Relaxed structures: I4/mmm Mn2Au(001) on I41md NbAs(001)

1 cell of Mn2Au(001) on 1 of NbAs(001), with [100] along [010]; the film is strained by +4.5% and +4.5% in the plane and −4.9% along its normal. The learned potential PET-MAD placed the film on the substrate, for up to three pairs of terminations. DFT then relaxed up to 6 Å on each side of the interface, with the rest of the substrate held and the rest of the film rigid, and the same atoms of each slab alone.

The interface (4 As, 3 Au, 6 Mn and 4 Nb atoms), relaxed in r2SCAN+rVV10:
17
Lattice="3.4535 0 0 0 3.4535 0 0 0 35.84" pbc="T T F"
As 1.724 1.72 6.941
Nb 0 3.447 7.865
As 0.001 1.72 9.864
Nb 1.728 3.448 10.837
As 0.002 3.453 12.781
Nb 1.729 1.726 13.733
As 1.73 0 15.682
Nb 0.003 1.728 16.587
Mn 1.73 0.003 18.29
Mn 0.003 1.731 19.561
Au 1.73 0.005 20.996
Mn 0.003 1.732 22.312
Mn 1.73 0.006 23.716
Au 0.003 1.733 25.072
Mn 1.73 0.006 26.428
Mn 0.003 1.733 27.735
Au 1.73 0.006 29.091

The strained slab of I4/mmm Mn2Au(001) alone (3 Au and 6 Mn atoms), relaxed in r2SCAN+rVV10:
9
Lattice="3.4535 0 0 0 3.4535 0 0 0 24" pbc="T T F"
Mn 1.722 0.008 6.533
Mn 3.449 1.735 7.835
Au 1.722 0.008 9.262
Mn 3.449 1.735 10.598
Mn 1.722 0.008 11.976
Au 3.449 1.735 13.332
Mn 1.722 0.008 14.688
Mn 3.449 1.735 15.995
Au 1.722 0.008 17.351
